Relaxed crystal structures

Si12O23 (C2), relaxed in r2SCAN:
{"group": "C2", "cell": {"a": 16.803, "b": 9.825, "c": 10.746, "beta": 88.53}, "sites": [["Si", "2a", 0, 0.96, 0], ["Si", "2a", 0, 0.5135, 0], ["Si", "2b", 0, 0.0039, 0.5], ["Si", "2b", 0, 0.5171, 0.5], ["Si", "4c", 0.2479, 0.2564, 0.997], ["Si", "4c", 0.2459, 0.251, 0.4964], ["Si", "4c", 0.128, 0.0976, 0.1703], ["Si", "4c", 0.1347, 0.6026, 0.1678], ["Si", "4c", 0.3963, 0.3579, 0.1436], ["Si", "4c", 0.3816, 0.8652, 0.1684], ["Si", "4c", 0.1298, 0.1048, 0.6711], ["Si", "4c", 0.1284, 0.6195, 0.6726], ["Si", "4c", 0.3774, 0.3522, 0.6627], ["Si", "4c", 0.3873, 0.8527, 0.6679], ["O", "4c", 0.9649, 0.4164, 0.1085], ["O", "4c", 0.2048, 0.1635, 0.1018], ["O", "4c", 0.2187, 0.6551, 0.111], ["O", "4c", 0.9611, 0.9077, 0.6069], ["O", "4c", 0.9679, 0.4199, 0.6118], ["O", "4c", 0.2139, 0.1447, 0.6025], ["O", "4c", 0.2136, 0.675, 0.6221], ["O", "4c", 0.0571, 0.0644, 0.0767], ["O", "4c", 0.0687, 0.607, 0.0595], ["O", "4c", 0.3202, 0.3424, 0.0534], ["O", "4c", 0.3155, 0.8599, 0.0619], ["O", "4c", 0.0655, 0.0995, 0.5623], ["O", "4c", 0.0684, 0.6129, 0.5568], ["O", "4c", 0.3121, 0.3479, 0.556], ["O", "4c", 0.3254, 0.8431, 0.5554], ["O", "4c", 0.1554, 0.9555, 0.2312], ["O", "4c", 0.1466, 0.4506, 0.2213], ["O", "4c", 0.4096, 0.2128, 0.2156], ["O", "4c", 0.3955, 0.7177, 0.2272], ["O", "4c", 0.1321, 0.9622, 0.7449], ["O", "4c", 0.1463, 0.4689, 0.7237], ["O", "4c", 0.3938, 0.2037, 0.7209], ["O", "4c", 0.4045, 0.7032, 0.724]]}

Lu14Si14O47 (Cm), relaxed in r2SCAN:
{"group": "Cm", "cell": {"a": 18.658, "b": 8.883, "c": 13.307, "beta": 119.1}, "sites": [["Lu", "4b", 0.1429, 0.308, 0.0714], ["Lu", "4b", 0.2902, 0.3085, 0.649], ["Lu", "4b", 0.4287, 0.3091, 0.2141], ["Lu", "4b", 0.5718, 0.3057, 0.7873], ["Lu", "4b", 0.71, 0.309, 0.3543], ["Lu", "4b", 0.8591, 0.3064, 0.9311], ["Lu", "4b", -0.0006, 0.3081, 0.5003], ["Si", "2a", 0.9598, 0, 0.8778], ["Si", "2a", 0.0465, 0, 0.1129], ["Si", "2a", 0.0857, 0, 0.4351], ["Si", "2a", 0.2288, 0, 0.0041], ["Si", "2a", 0.3698, 0, 0.5745], ["Si", "2a", 0.5159, 0, 0.1498], ["Si", "2a", 0.6581, 0, 0.7201], ["Si", "2a", 0.7998, 0, 0.2909], ["Si", "2a", 0.2003, 0, 0.7127], ["Si", "2a", 0.3416, 0, 0.2818], ["Si", "2a", 0.4848, 0, 0.8526], ["Si", "2a", 0.6304, 0, 0.4282], ["Si", "2a", 0.7713, 0, 0.9972], ["Si", "2a", 0.9146, 0, 0.5684], ["O", "2a", 0.1424, 0, 0.5738], ["O", "2a", 0.2845, 0, 0.143], ["O", "2a", 0.4262, 0, 0.7139], ["O", "2a", 0.5746, 0, 0.2886], ["O", "2a", 0.7137, 0, 0.8587], ["O", "2a", 0.8583, 0, 0.4301], ["O", "2a", 0.1475, 0, 0.3823], ["O", "2a", 0.2926, 0, 0.9545], ["O", "2a", 0.4347, 0, 0.5261], ["O", "2a", 0.5781, 0, 0.0973], ["O", "2a", 0.7226, 0, 0.6714], ["O", "2a", 0.8633, 0, 0.2406], ["O", "2a", 0.988, 0, 0.1746], ["O", "2a", 0.1356, 0, 0.762], ["O", "2a", 0.2775, 0, 0.3316], ["O", "2a", 0.4228, 0, 0.905], ["O", "2a", 0.5653, 0, 0.4766], ["O", "2a", 0.7084, 0, 0.0481], ["O", "2a", 0.8534, 0, 0.622], ["O", "4b", 0.894, 0.1487, 0.836], ["O", "4b", 0.0285, 0.1505, 0.397], ["O", "4b", 0.1713, 0.1507, 0.9668], ["O", "4b", 0.3136, 0.1518, 0.5383], ["O", "4b", 0.4585, 0.1501, 0.1138], ["O", "4b", 0.6007, 0.1511, 0.684], ["O", "4b", 0.7427, 0.151, 0.2553], ["O", "4b", 0.1087, 0.1486, 0.1647], ["O", "4b", 0.2572, 0.1514, 0.7484], ["O", "4b", 0.3988, 0.151, 0.3182], ["O", "4b", 0.5427, 0.1496, 0.8885], ["O", "4b", 0.6869, 0.1516, 0.4649], ["O", "4b", 0.8271, 0.1522, 0.0329], ["O", "4b", 0.9719, 0.1504, 0.6075]]}

Lu8Si4O19 (P1), relaxed in r2SCAN:
{"group": "P1", "cell": {"a": 14.289, "b": 6.644, "c": 10.232, "alpha": 90.33, "beta": 122.51, "gamma": 89.82}, "sites": [["Lu", "1a", 0.5371, 0.7562, 0.4668], ["Lu", "1a", 0.4705, 0.7583, 0.048], ["Lu", "1a", 0.469, 0.2355, 0.5482], ["Lu", "1a", 0.5432, 0.2433, 0.9773], ["Lu", "1a", 0.0441, 0.2606, 0.479], ["Lu", "1a", 0.9689, 0.2548, 0.0429], ["Lu", "1a", 0.9708, 0.7485, 0.5444], ["Lu", "1a", 0.0449, 0.7426, 0.9804], ["Lu", "1a", 0.1512, 0.3927, 0.8531], ["Lu", "1a", 0.8676, 0.3787, 0.6739], ["Lu", "1a", 0.8657, 0.6229, 0.1728], ["Lu", "1a", 0.15, 0.6177, 0.3459], ["Lu", "1a", 0.6473, 0.8782, 0.8445], ["Lu", "1a", 0.3666, 0.8704, 0.6771], ["Lu", "1a", 0.3678, 0.125, 0.1804], ["Lu", "1a", 0.6482, 0.1251, 0.3489], ["Si", "1a", 0.3298, 0.5613, 0.2046], ["Si", "1a", 0.6902, 0.5937, 0.3171], ["Si", "1a", 0.6857, 0.4101, 0.8092], ["Si", "1a", 0.325, 0.4063, 0.7053], ["Si", "1a", 0.824, 0.0935, 0.2036], ["Si", "1a", 0.1892, 0.0886, 0.3198], ["Si", "1a", 0.1908, 0.9183, 0.8201], ["Si", "1a", 0.8235, 0.907, 0.7034], ["O", "1a", 0.5969, 0.508, 0.1468], ["O", "1a", 0.5894, 0.4916, 0.6372], ["O", "1a", 0.4182, 0.4966, 0.874], ["O", "1a", 0.9178, 0.0112, 0.3743], ["O", "1a", 0.097, 0.0057, 0.148], ["O", "1a", 0.0971, 0.9978, 0.6487], ["O", "1a", 0.9156, 0.9907, 0.8755], ["O", "1a", 0.3928, 0.7822, 0.1978], ["O", "1a", 0.6273, 0.7912, 0.3328], ["O", "1a", 0.6234, 0.2135, 0.8272], ["O", "1a", 0.3866, 0.2053, 0.6921], ["O", "1a", 0.8853, 0.2897, 0.1844], ["O", "1a", 0.126, 0.2846, 0.3365], ["O", "1a", 0.1282, 0.7242, 0.8399], ["O", "1a", 0.8878, 0.712, 0.6873], ["O", "1a", 0.2108, 0.6397, 0.1877], ["O", "1a", 0.806, 0.6511, 0.3345], ["O", "1a", 0.8022, 0.3513, 0.8283], ["O", "1a", 0.209, 0.3565, 0.6895], ["O", "1a", 0.7084, 0.1507, 0.1874], ["O", "1a", 0.3053, 0.1496, 0.3388], ["O", "1a", 0.3055, 0.8525, 0.8368], ["O", "1a", 0.7064, 0.848, 0.6821], ["O", "1a", 0.7097, 0.4313, 0.4475], ["O", "1a", 0.7068, 0.5728, 0.9413], ["O", "1a", 0.308, 0.5632, 0.573], ["O", "1a", 0.8043, 0.9292, 0.0731], ["O", "1a", 0.2096, 0.924, 0.4491], ["O", "1a", 0.2139, 0.0889, 0.9492], ["O", "1a", 0.8064, 0.0712, 0.5749], ["O", "1a", 0.0256, 0.4017, 0.9092], ["O", "1a", 0.9926, 0.4105, 0.6174], ["O", "1a", 0.9885, 0.594, 0.1124], ["O", "1a", 0.0254, 0.5992, 0.4082], ["O", "1a", 0.5264, 0.9032, 0.9108], ["O", "1a", 0.4866, 0.9003, 0.6105], ["O", "1a", 0.4878, 0.102, 0.1143], ["O", "1a", 0.5265, 0.0979, 0.4131]]}

Lu14Si14O47 (P1), relaxed in r2SCAN:
{"group": "P1", "cell": {"a": 23.958, "b": 8.862, "c": 4.717, "alpha": 90.11, "beta": 101.75, "gamma": 79.66}, "sites": [["Lu", "1a", 0, 0.3075, 0], ["Lu", "1a", -0.0001, 0.6951, 0.0025], ["Lu", "1a", 0.1449, 0.7272, -0.0208], ["Lu", "1a", 0.1361, 0.1075, -0.0043], ["Lu", "1a", 0.2826, 0.1538, -0.0095], ["Lu", "1a", 0.2859, 0.5361, -0.0103], ["Lu", "1a", 0.4283, 0.5856, -0.0114], ["Lu", "1a", 0.428, 0.9709, -0.0106], ["Lu", "1a", 0.5721, 0.0153, -0.0139], ["Lu", "1a", 0.572, 0.4004, -0.0118], ["Lu", "1a", 0.716, 0.446, -0.0111], ["Lu", "1a", 0.716, 0.8316, -0.0093], ["Lu", "1a", 0.8602, 0.8797, -0.0214], ["Lu", "1a", 0.8602, 0.2589, -0.0197], ["Si", "1a", 0.0477, 0.9542, 0.4017], ["Si", "1a", 0.9493, 0.0272, 0.5632], ["Si", "1a", 0.2041, 0.3886, 0.4022], ["Si", "1a", 0.3471, 0.819, 0.3999], ["Si", "1a", 0.4912, 0.2464, 0.3993], ["Si", "1a", 0.635, 0.6777, 0.4004], ["Si", "1a", 0.7789, 0.1084, 0.3942], ["Si", "1a", 0.921, 0.54, 0.4052], ["Si", "1a", 0.0796, 0.4583, 0.5936], ["Si", "1a", 0.2208, 0.8805, 0.5776], ["Si", "1a", 0.365, 0.3053, 0.5779], ["Si", "1a", 0.5086, 0.7385, 0.577], ["Si", "1a", 0.6527, 0.169, 0.5744], ["Si", "1a", 0.7952, 0.6007, 0.5794], ["O", "1a", 0.1428, 0.4343, 0.5065], ["O", "1a", 0.2833, 0.8572, 0.4846], ["O", "1a", 0.428, 0.2733, 0.4874], ["O", "1a", 0.5717, 0.7075, 0.4884], ["O", "1a", 0.7152, 0.1388, 0.4781], ["O", "1a", 0.8584, 0.5716, 0.4949], ["O", "1a", 0.0988, 0.9339, 0.7141], ["O", "1a", 0.2522, 0.3609, 0.7034], ["O", "1a", 0.3938, 0.7944, 0.7047], ["O", "1a", 0.5383, 0.2245, 0.7031], ["O", "1a", 0.682, 0.6553, 0.7047], ["O", "1a", 0.8256, 0.0858, 0.6975], ["O", "1a", 0.9679, 0.5183, 0.7104], ["O", "1a", 0.8987, 0.0503, 0.2621], ["O", "1a", 0.0335, 0.485, 0.2884], ["O", "1a", 0.1723, 0.8985, 0.2795], ["O", "1a", 0.3177, 0.3285, 0.2737], ["O", "1a", 0.4611, 0.7617, 0.274], ["O", "1a", 0.6049, 0.1921, 0.2723], ["O", "1a", 0.7483, 0.623, 0.2742], ["O", "1a", 0.0605, 0.1073, 0.2231], ["O", "1a", 0.2106, 0.5354, 0.2096], ["O", "1a", 0.3521, 0.9667, 0.2077], ["O", "1a", 0.4955, 0.3959, 0.2086], ["O", "1a", 0.6394, 0.8267, 0.2089], ["O", "1a", 0.7845, 0.2563, 0.2038], ["O", "1a", 0.9249, 0.688, 0.2084], ["O", "1a", 0.2056, 0.2346, 0.2113], ["O", "1a", 0.3515, 0.6647, 0.2099], ["O", "1a", 0.4964, 0.093, 0.2074], ["O", "1a", 0.6396, 0.5241, 0.2086], ["O", "1a", 0.7848, 0.955, 0.2036], ["O", "1a", 0.9249, 0.3873, 0.2111], ["O", "1a", 0.9383, 0.8818, 0.7566], ["O", "1a", 0.0754, 0.3077, 0.7804], ["O", "1a", 0.2181, 0.7286, 0.7671], ["O", "1a", 0.3595, 0.158, 0.7697], ["O", "1a", 0.5036, 0.5898, 0.7683], ["O", "1a", 0.6482, 0.0205, 0.7669], ["O", "1a", 0.7909, 0.4508, 0.768], ["O", "1a", 0.9367, 0.183, 0.7556], ["O", "1a", 0.0755, 0.6091, 0.7952], ["O", "1a", 0.2134, 0.0309, 0.7743], ["O", "1a", 0.3609, 0.4598, 0.7681], ["O", "1a", 0.5036, 0.8921, 0.7681], ["O", "1a", 0.648, 0.3222, 0.7672], ["O", "1a", 0.7906, 0.7551, 0.7683]]}

Lu5Si5O17 (P1), relaxed in r2SCAN:
{"group": "P1", "cell": {"a": 11.087, "b": 13.665, "c": 4.718, "alpha": 87.32, "beta": 101.26, "gamma": 81.1}, "sites": [["Lu", "1a", 0.0615, 0.1845, 0], ["Lu", "1a", 0.2694, 0.7847, -0.0183], ["Lu", "1a", 0.4619, 0.3876, 0.0031], ["Lu", "1a", 0.659, 0.9876, -0.0045], ["Lu", "1a", 0.866, 0.5891, 0.0047], ["Lu", "1a", 0.9403, 0.8238, 0.0087], ["Lu", "1a", 0.1387, 0.4177, 0.0011], ["Lu", "1a", 0.3326, 0.017, -0.0158], ["Lu", "1a", 0.5442, 0.6175, 0.0061], ["Lu", "1a", 0.738, 0.218, -0.0022], ["Si", "1a", 0.125, 0.9477, 0.3813], ["Si", "1a", 0.3344, 0.5613, 0.4165], ["Si", "1a", 0.5295, 0.1585, 0.4067], ["Si", "1a", 0.7357, 0.7607, 0.4158], ["Si", "1a", 0.9325, 0.3585, 0.4116], ["Si", "1a", 0.8686, 0.0466, 0.5842], ["Si", "1a", 0.0718, 0.6501, 0.5972], ["Si", "1a", 0.2679, 0.2473, 0.5878], ["Si", "1a", 0.4692, 0.8458, 0.5789], ["Si", "1a", 0.6706, 0.4464, 0.5926], ["O", "1a", 0.0013, 0.0044, 0.5017], ["O", "1a", 0.2066, 0.6118, 0.5144], ["O", "1a", 0.3994, 0.2045, 0.4985], ["O", "1a", 0.6022, 0.804, 0.4949], ["O", "1a", 0.8011, 0.4018, 0.5016], ["O", "1a", 0.2281, 0.9208, 0.6964], ["O", "1a", 0.4334, 0.5264, 0.7188], ["O", "1a", 0.6283, 0.1253, 0.7107], ["O", "1a", 0.8333, 0.7296, 0.7227], ["O", "1a", 0.0309, 0.3253, 0.7154], ["O", "1a", 0.7685, 0.0791, 0.2813], ["O", "1a", 0.9746, 0.6833, 0.2917], ["O", "1a", 0.1692, 0.2796, 0.2838], ["O", "1a", 0.3709, 0.8762, 0.2732], ["O", "1a", 0.5717, 0.4798, 0.289], ["O", "1a", 0.1695, 0.0413, 0.2066], ["O", "1a", 0.3772, 0.6465, 0.2216], ["O", "1a", 0.571, 0.2459, 0.2176], ["O", "1a", 0.7746, 0.8481, 0.2223], ["O", "1a", 0.973, 0.4472, 0.2234], ["O", "1a", 0.31, 0.4675, 0.2243], ["O", "1a", 0.5071, 0.0646, 0.2127], ["O", "1a", 0.7175, 0.6649, 0.2274], ["O", "1a", 0.9116, 0.2649, 0.2169], ["O", "1a", 0.827, 0.9597, 0.7772], ["O", "1a", 0.0319, 0.5612, 0.783], ["O", "1a", 0.2273, 0.1598, 0.7774], ["O", "1a", 0.4324, 0.7565, 0.7714], ["O", "1a", 0.6283, 0.3599, 0.7828], ["O", "1a", 0.8861, 0.1418, 0.7758], ["O", "1a", 0.089, 0.7444, 0.7954], ["O", "1a", 0.2883, 0.3419, 0.7805], ["O", "1a", 0.4865, 0.9402, 0.7713], ["O", "1a", 0.6929, 0.5409, 0.7846]]}

Lu8Si8O27 (P1), relaxed in r2SCAN:
{"group": "P1", "cell": {"a": 13.586, "b": 8.808, "c": 4.713, "alpha": 90.39, "beta": 102.18, "gamma": 90.22}, "sites": [["Lu", "1a", 0, 0.3075, 0], ["Lu", "1a", -0.0025, 0.6989, 0.0025], ["Lu", "1a", 0.4963, 0.3049, -0.0087], ["Lu", "1a", 0.5006, 0.6904, -0.0071], ["Lu", "1a", 0.2541, 0.8062, 0.973], ["Lu", "1a", 0.2435, 0.1869, 0.9766], ["Lu", "1a", 0.7488, 0.8095, -0.0075], ["Lu", "1a", 0.749, 0.1957, -0.0027], ["Si", "1a", 0.1049, 0.9809, 0.3741], ["Si", "1a", 0.6088, 0.0018, 0.4039], ["Si", "1a", 0.3568, 0.5006, 0.4028], ["Si", "1a", 0.8591, 0.5024, 0.4117], ["Si", "1a", 0.8899, 0.0036, 0.583], ["Si", "1a", 0.3884, -0.0016, 0.5707], ["Si", "1a", 0.1388, 0.5058, 0.5889], ["Si", "1a", 0.6387, 0.498, 0.5813], ["O", "1a", -0.0005, 0.0086, 0.4987], ["O", "1a", 0.4979, 0.0028, 0.4841], ["O", "1a", 0.2493, 0.5155, 0.5053], ["O", "1a", 0.7488, 0.498, 0.4956], ["O", "1a", 0.1896, 0.9906, 0.6887], ["O", "1a", 0.6895, 0.0017, 0.7104], ["O", "1a", 0.4405, 0.4973, 0.7045], ["O", "1a", 0.9407, 0.5048, 0.7175], ["O", "1a", 0.8064, 0.0021, 0.2804], ["O", "1a", 0.3067, -0.005, 0.2652], ["O", "1a", 0.0576, 0.5064, 0.2834], ["O", "1a", 0.5567, 0.4978, 0.2764], ["O", "1a", 0.116, 0.1444, 0.2011], ["O", "1a", 0.6168, 0.1531, 0.213], ["O", "1a", 0.6175, 0.8489, 0.2135], ["O", "1a", 0.3684, 0.6503, 0.2091], ["O", "1a", 0.3608, 0.3477, 0.2084], ["O", "1a", 0.8667, 0.6544, 0.2201], ["O", "1a", 0.8689, 0.351, 0.2196], ["O", "1a", 0.8792, 0.1551, 0.776], ["O", "1a", 0.8808, 0.8517, 0.775], ["O", "1a", 0.3783, 0.1487, 0.7651], ["O", "1a", 0.3829, 0.8454, 0.7617], ["O", "1a", 0.1283, 0.6565, 0.7867], ["O", "1a", 0.1306, 0.3528, 0.7737], ["O", "1a", 0.6307, 0.6509, 0.7721], ["O", "1a", 0.6291, 0.3475, 0.7729]]}

Lu8Si8O27 (P1), relaxed in r2SCAN:
{"group": "P1", "cell": {"a": 11.062, "b": 11.143, "c": 4.705, "alpha": 97.44, "beta": 101.3, "gamma": 76.24}, "sites": [["Lu", "1a", 0.8462, 0.2306, 0], ["Lu", "1a", 0.8421, 0.7347, -0.011], ["Lu", "1a", 0.3414, 0.4816, -0.0121], ["Lu", "1a", 0.341, 0.9807, -0.0164], ["Lu", "1a", 0.1496, 0.7743, -0.0043], ["Lu", "1a", 0.1479, 0.2716, -0.014], ["Lu", "1a", 0.6494, 0.022, -0.0125], ["Lu", "1a", 0.6503, 0.5205, -0.0078], ["Si", "1a", 0.1195, 0.0631, 0.4404], ["Si", "1a", 0.1051, 0.5571, 0.4015], ["Si", "1a", 0.6069, 0.3068, 0.4047], ["Si", "1a", 0.6045, 0.8068, 0.3991], ["Si", "1a", 0.8894, 0.9499, 0.5797], ["Si", "1a", 0.8858, 0.4478, 0.5823], ["Si", "1a", 0.3854, 0.1964, 0.5722], ["Si", "1a", 0.3863, 0.6953, 0.5787], ["O", "1a", 0.0008, 0.0055, 0.5004], ["O", "1a", -0.0042, 0.5023, 0.4934], ["O", "1a", 0.4966, 0.2523, 0.4953], ["O", "1a", 0.4959, 0.7506, 0.4896], ["O", "1a", 0.1881, 0.5987, 0.7059], ["O", "1a", 0.69, 0.3469, 0.71], ["O", "1a", 0.6868, 0.8493, 0.7031], ["O", "1a", 0.8056, 0.909, 0.2738], ["O", "1a", 0.8037, 0.4056, 0.2779], ["O", "1a", 0.3052, 0.156, 0.262], ["O", "1a", 0.3036, 0.6541, 0.2738], ["O", "1a", 0.0448, 0.1755, 0.2185], ["O", "1a", 0.0383, 0.6744, 0.2092], ["O", "1a", 0.5381, 0.424, 0.2127], ["O", "1a", 0.5361, 0.9239, 0.2052], ["O", "1a", 0.1934, 0.9508, 0.2164], ["O", "1a", 0.1878, 0.4464, 0.208], ["O", "1a", 0.6896, 0.1974, 0.2116], ["O", "1a", 0.6895, 0.6986, 0.2085], ["O", "1a", 0.9539, 0.8305, 0.7687], ["O", "1a", 0.9527, 0.3303, 0.7743], ["O", "1a", 0.4535, 0.578, 0.7704], ["O", "1a", 0.4499, 0.0781, 0.7624], ["O", "1a", 0.8026, 0.0572, 0.7707], ["O", "1a", 0.8019, 0.5573, 0.7722], ["O", "1a", 0.3024, 0.8046, 0.7704], ["O", "1a", 0.2988, 0.304, 0.7619]]}

Lu14Si14O47 (C2/m), relaxed in r2SCAN:
{"group": "C2/m", "cell": {"a": 45.568, "b": 8.919, "c": 4.706, "beta": 90.54}, "sites": [["Lu", "4g", 0, 0.3081, 0], ["Lu", "8j", 0.0727, 0.1922, 0.1553], ["Lu", "8j", 0.1456, 0.3107, 0.3229], ["Lu", "8j", 0.2162, 0.1866, 0.4597], ["Si", "4i", 0.0319, 0, 0.658], ["Si", "4i", 0.1126, 0, 0.6512], ["Si", "4i", 0.1758, 0, 0.9687], ["Si", "4i", 0.2609, 0, 0.952], ["Si", "4i", 0.3101, 0, 0.1707], ["Si", "4i", 0.3955, 0, 0.1796], ["Si", "4i", 0.4591, 0, 0.5003], ["O", "2c", 0, 0, 0.5], ["O", "4i", 0.0558, 0, 0.4041], ["O", "4i", 0.0888, 0, 0.9051], ["O", "4i", 0.1442, 0, 0.811], ["O", "4i", 0.1996, 0, 0.7168], ["O", "4i", 0.2366, 0, 0.2081], ["O", "4i", 0.3348, 0, 0.918], ["O", "4i", 0.3716, 0, 0.4314], ["O", "4i", 0.4275, 0, 0.3361], ["O", "4i", 0.4833, 0, 0.2491], ["O", "8j", 0.0341, 0.1509, 0.8538], ["O", "8j", 0.0386, 0.3497, 0.3025], ["O", "8j", 0.1074, 0.35, 0.0169], ["O", "8j", 0.1107, 0.1514, 0.4575], ["O", "8j", 0.1782, 0.1488, 0.1687], ["O", "8j", 0.1848, 0.3494, 0.6296], ["O", "8j", 0.2441, 0.351, 0.2526]]}
